Relaxed surfaces of RbY7Te20 (Cm)

Miller indices refer to the conventional cell with roughly a = 26.8 Å, b = 30.4 Å, c = 4.3 Å, beta = 90.1°. A slab's termination, or an adsorbate's site, needn't be the most stable one. Unless it was free, the lattice is the bulk crystal's, which may come from another functional.

A (021) slab (6 Rb, 120 Te and 42 Y atoms), relaxed in r2SCAN+rVV10 with the first 79 atoms held:
168
Lattice="20.7802 0 0 3.2139 20.5693 0 0 0 30.7948" pbc="T T F"
Te 6.877 3.17 12.524
Y 18.183 3.492 12.519
Te 16.104 5.933 12.534
Te 10.684 12.284 12.545
Te 1.805 8.844 12.819
Y 20.605 11.327 12.84
Te 15.965 16.679 12.833
Te 18.174 0.265 13.126
Y 7.438 12.882 13.113
Te 5.342 15.275 13.088
Te 12.34 7.047 13.307
Te 2.584 4.799 13.413
Te 12.078 17.978 13.407
Y 9.976 20.438 13.377
Rb 16.069 13.113 13.561
Y 14.913 0.871 13.696
Te 12.803 3.393 13.689
Te 7.483 9.625 13.727
Te 22.155 16.359 13.709
Te 3.538 0.429 14.006
Te 19.569 5.984 13.989
Te 12.621 14.056 14.036
Y 17.477 8.318 14.05
Te 14.077 9.046 14.238
Te 9.376 4.734 14.337
Y 4.351 10.026 14.293
Te 2.309 12.45 14.285
Te 18.092 18.248 14.31
Y 6.756 17.74 14.52
Te 20.231 1.993 14.593
Te 8.851 15.315 14.582
Te 9.472 0.782 14.885
Te 4.534 6.63 14.888
Y 14.762 18.956 14.881
Te 19.262 13.216 15.12
Te 16.387 3.267 15.168
Y 14.426 5.712 15.181
Te 9.517 11.405 15.187
Te 3.571 18.282 15.185
Te 5.733 2.296 15.349
Y 1.367 7.088 15.462
Te 19.987 9.567 15.473
Te 14.68 15.81 15.506
Y 3.604 14.997 15.739
Rb 9.944 7.883 15.831
Te 5.716 12.546 15.764
Te 20.186 19.909 15.783
Te 9.41 18.788 16.027
Te 1.462 3.778 16.065
Y 11.459 16.355 16.07
Te 16.525 10.66 16.202
Te 21.017 15.324 16.177
Te 13.091 0.736 16.338
Y 10.969 3.097 16.412
Te 6.4 8.511 16.378
Te 5.528 20.03 16.48
Y 19.048 4.27 16.646
Te 7.742 3.948 16.65
Te 16.969 6.711 16.66
Te 11.549 13.062 16.671
Te 2.67 9.622 16.945
Y 21.47 12.104 16.966
Te 16.83 17.457 16.959
Y 8.303 13.66 17.239
Te 6.207 16.053 17.214
Te 19.039 1.042 17.252
Te 13.205 7.825 17.433
Y 7.627 0.647 17.504
Te 3.449 5.577 17.539
Te 12.943 18.756 17.533
Rb 16.934 13.891 17.687
Y 15.778 1.648 17.822
Te 13.668 4.171 17.815
Te 23.02 17.137 17.836
Te 8.348 10.403 17.853
Te 4.403 1.207 18.132
Te 20.434 6.762 18.115
Y 18.342 9.096 18.177
Te 13.486 14.834 18.162
Te 15.321 8.454 7.791
Te 20.936 5.745 8.627
Te 4.282 14.583 8.785
Te 6.382 9.597 8.869
Te 11.962 5.614 9.032
Rb 15.224 12.05 9.023
Te 11.231 17.255 9.238
Y 6.333 12.563 9.374
Te 6.031 19.501 9.43
Te 18.5 4.947 9.689
Te 21.356 15.394 9.731
Te 13.521 7.773 9.793
Y 9.264 19.478 9.788
Te 11.814 13.419 10.001
Y 16.874 7.527 10.175
Te 22.225 11.581 10.174
Te 8.538 3.887 10.324
Te 3.476 6.389 10.259
Y 3.584 9.479 10.419
Te 8.097 14.636 10.406
Y 5.738 16.61 10.482
Te 8.599 0.092 10.744
Te 8.482 10.753 10.678
Te 15.686 2.472 10.95
Te 18.429 12.445 10.986
Te 13.964 15.003 10.989
Te 23.347 17.387 10.994
Y 13.625 18.193 10.979
Rb 9.152 7.242 11.128
Y 13.783 4.736 11.238
Te 4.951 1.468 11.302
Te 19.196 8.808 11.399
Y 21.287 6.303 11.505
Y 2.681 14.115 11.558
Te 4.836 11.848 11.833
Te 19.274 19.304 11.832
Te 21.193 2.967 11.925
Y 10.651 15.59 11.896
Te 19.969 14.572 11.988
Te 4.736 19.188 11.979
Te 5.407 7.55 12.082
Te 15.674 9.897 12.088
Te 8.553 17.916 12.092
Te 15.397 20.504 12.121
Y 10.041 2.265 12.398
Te 14.791 9.954 18.264
Te 3.176 13.206 18.255
Te 10.253 5.623 18.508
Y 5.191 10.892 18.52
Y 7.8 18.561 18.529
Te 18.967 19.094 18.537
Te 9.601 16.05 18.618
Te 20.892 2.791 18.748
Y 15.686 19.765 18.856
Te 10.339 1.475 18.961
Te 17.13 4.089 19.142
Te 5.443 7.489 19.229
Y 15.304 6.547 19.27
Te 6.643 2.99 19.414
Te 10.392 12.313 19.406
Y 2.229 8.029 19.486
Y 4.522 15.639 19.531
Te 20.63 10.485 19.567
Te 20.212 14.097 19.628
Te 4.63 18.862 19.682
Y 12.039 17.12 19.885
Te 6.488 13.413 19.98
Te 17.728 0.252 20.086
Te 10.313 19.565 20.149
Y 11.895 3.738 20.223
Te 7.143 9.469 20.399
Te 22.078 15.999 20.433
Te 13.93 1.466 20.506
Rb 10.882 8.645 20.49
Te 8.797 4.69 20.647
Y 19.572 5.255 20.552
Te 6.707 20.51 20.63
Y 22.478 12.514 20.673
Te 17.618 7.711 20.772
Te 12.252 14.079 20.779
Te 14.867 16.32 20.763
Te 1.867 5.367 21.225
Te 3.462 10.25 21.21
Te 15.959 18.698 21.623
Y 16.002 3.237 21.696
Te 13.888 5.487 21.794
Te 17.377 0.832 22.847
Te 18.982 3.374 22.958
Te 20.781 6.012 23.174

A (130) slab (8 Rb, 160 Te and 56 Y atoms), relaxed in r2SCAN+rVV10 with the first 120 atoms held:
224
Lattice="4.287 0 0 0.5625 86.6604 0 0 0 34.8888" pbc="T T F"
Y 1.211 14.833 12.509
Y 1.492 58.163 12.509
Te 3.265 1.595 12.834
Te 1.293 26.326 12.828
Te 3.547 44.925 12.834
Te 1.574 69.656 12.828
Te 1.334 32.389 12.892
Te 1.615 75.719 12.892
Y 3.353 19.574 13.048
Y 3.635 62.904 13.048
Te 3.06 7.744 13.077
Te 3.342 51.075 13.077
Te 3.355 12.49 13.374
Te 3.637 55.82 13.374
Te 1.52 36.266 13.861
Te 1.801 79.596 13.861
Y 1.296 29.386 14.018
Te 1.412 41.778 13.992
Y 1.578 72.717 14.018
Te 1.693 85.108 13.992
Te 1.136 4.368 14.093
Te 1.418 47.698 14.093
Te 3.359 16.547 14.19
Te 3.41 22.698 14.205
Te 3.64 59.877 14.19
Te 3.691 66.028 14.205
Y 3.503 33.969 14.526
Y 3.784 77.299 14.526
Te 3.433 27.06 14.89
Rb 3.618 38.976 14.891
Te 3.714 70.39 14.89
Rb 3.899 82.307 14.891
Y 1.117 1.409 15.227
Y 1.398 44.739 15.227
Te 1.307 8.134 15.403
Te 1.224 13.413 15.386
Te 1.203 19.489 15.391
Te 1.588 51.464 15.403
Te 1.506 56.744 15.386
Te 1.484 62.819 15.391
Te 3.443 31.067 15.709
Te 3.724 74.398 15.709
Y 3.328 5.84 15.814
Y 3.609 49.17 15.814
Te 3.543 42.405 16.116
Te 3.824 85.735 16.116
Te 1.081 23.503 16.223
Te 1.362 66.833 16.223
Y 1.216 16.522 16.538
Y 1.497 59.852 16.538
Rb 3.431 10.711 16.55
Rb 3.712 54.042 16.55
Te 1.293 27.862 16.927
Te 1.319 34.103 16.86
Te 1.574 71.192 16.927
Te 1.6 77.433 16.86
Te 3.257 2.902 17.019
Te 3.538 46.232 17.019
Y 3.313 21.139 17.11
Y 3.595 64.469 17.11
Te 3.363 14.205 17.444
Te 1.494 37.788 17.45
Te 3.644 57.535 17.444
Te 1.776 81.118 17.45
Y 1.293 31.036 18.046
Y 1.575 74.366 18.046
Te 3.356 18.138 18.235
Te 1.391 42.964 18.189
Te 3.637 61.468 18.235
Te 1.673 86.294 18.189
Te 1.131 5.744 18.27
Te 3.41 24.223 18.274
Te 1.412 49.074 18.27
Te 3.691 67.554 18.274
Y 3.515 35.789 18.648
Y 3.796 79.119 18.648
Te 3.439 28.685 18.944
Te 3.721 72.016 18.944
Te 1.333 9.346 19.108
Te 1.614 52.676 19.108
Y 1.106 2.653 19.392
Y 1.387 45.984 19.392
Te 1.216 14.879 19.456
Te 1.203 21.025 19.489
Te 3.248 39.023 19.459
Te 1.497 58.209 19.456
Te 1.484 64.355 19.489
Te 3.529 82.353 19.459
Te 3.444 32.783 19.671
Te 3.726 76.113 19.671
Y 3.316 7.178 20.117
Y 3.597 50.508 20.117
Te 3.252 0.292 20.261
Te 3.533 43.622 20.261
Te 1.197 25.05 20.537
Te 1.478 68.38 20.537
Y 1.216 18.035 20.575
Y 1.497 61.365 20.575
Te 1.298 29.551 20.938
Te 1.324 35.812 20.913
Te 1.579 72.882 20.938
Te 1.605 79.142 20.913
Te 3.255 4.214 21.133
Te 2.942 10.499 21.098
Te 3.536 47.544 21.133
Te 3.223 53.829 21.098
Y 3.353 22.63 21.199
Y 3.635 65.96 21.199
Te 3.363 15.693 21.415
Te 3.644 59.023 21.415
Te 1.291 39.836 21.45
Te 1.572 83.166 21.45
Y 1.304 32.835 22.003
Y 1.586 76.166 22.003
Te 1.105 0.998 22.322
Te 3.359 19.597 22.328
Te 1.387 44.328 22.322
Te 3.64 62.928 22.328
Te 1.146 7.061 22.387
Te 1.427 50.391 22.387
Te 4.001 84.688 7.57
Te 1.379 19.484 7.843
Te 1.654 62.813 7.846
Te 3.429 11.192 7.941
Te 3.712 54.483 7.989
Te 1.466 69.116 8.422
Te 1.223 25.761 8.467
Te 3.084 0.511 8.755
Te 4.227 5.025 8.824
Te 1.311 30.911 8.793
Te 1.592 74.253 8.809
Y 1.288 12.885 8.86
Te 3.969 48.857 8.914
Y 1.571 56.202 8.867
Te 2.42 41.382 8.996
Te 3.629 44.014 8.997
Y 3.464 17.977 9.398
Y 3.742 61.307 9.397
Te 1.192 46.62 9.549
Te 1.527 83.837 9.531
Te 1.487 34.694 9.587
Te 1.763 78.054 9.595
Te 3.145 20.99 9.912
Te 3.433 64.322 9.917
Te 3.404 14.948 10.013
Te 3.686 58.272 10.007
Te 1.338 3.113 10.232
Y 1.318 28.278 10.203
Y 1.609 71.584 10.203
Y 3.487 32.427 10.507
Y 3.765 75.766 10.517
Te 3.489 25.781 10.56
Te 3.79 69.112 10.554
Te 1.221 6.906 10.898
Te 1.329 50.303 10.992
Y 1.6 86.634 11.076
Y 1.451 43.314 11.221
Te 1.326 11.52 11.518
Te 3.6 40.94 11.475
Te 1.607 54.844 11.524
Te 1.258 17.844 11.553
Te 3.147 35.706 11.575
Te 1.538 61.172 11.552
Te 3.441 79.053 11.576
Te 3.889 84.201 11.723
Te 3.455 29.621 11.823
Y 3.505 48.013 11.809
Te 3.741 72.949 11.815
Y 3.368 4.758 11.852
Te 1.138 21.836 11.904
Te 1.426 65.167 11.902
Y 3.679 80.919 22.318
Te 3.195 25.67 22.543
Y 3.453 37.683 22.465
Te 3.495 68.993 22.548
Te 3.433 30.616 22.931
Te 3.732 73.85 22.918
Y 1.344 47.442 23.324
Te 1.196 22.358 23.396
Te 1.484 65.675 23.393
Y 0.956 3.993 23.452
Te 3.463 34.66 23.529
Te 3.544 40.811 23.462
Te 3.691 77.834 23.549
Te 1.355 16.411 23.617
Te 1.632 59.752 23.611
Te 1.201 10.99 23.679
Te 1.503 54.131 23.84
Y 3.255 8.797 23.948
Te 3.966 83.96 23.911
Y 3.549 51.925 24.033
Te 1.458 80.631 24.519
Te 3.126 1.894 24.658
Y 1.128 19.589 24.744
Y 1.414 62.909 24.744
Rb 3.69 56.923 24.77
Te 2.95 5.733 25.021
Rb 3.399 13.623 24.971
Y 3.342 23.693 25.083
Te 1.32 37.575 25.105
Te 3.087 44.242 25.113
Y 3.635 67.001 25.076
Te 1.475 74.901 25.18
Te 3.387 48.613 25.285
Te 1.201 31.736 25.518
Y 1.327 34.572 25.511
Te 1.504 69.108 25.519
Te 1.206 25.783 25.58
Te 3.072 17.291 25.711
Te 3.36 60.603 25.705
Y 1.522 77.923 25.84
Rb 3.342 28.651 25.889
Te 0.694 46.126 25.936
Rb 3.633 71.958 25.958
Te 0.959 9.496 26.149
Y 3.459 39.717 26.178
Te 1.315 52.489 26.213
Y 3.486 81.877 26.215
Te 1.17 84.134 26.361
Te 4.258 3.738 26.469
Te 3.309 21.029 26.472
Te 3.595 64.348 26.475
Te 1.313 41.226 27.42
Te 3.651 79.139 27.631
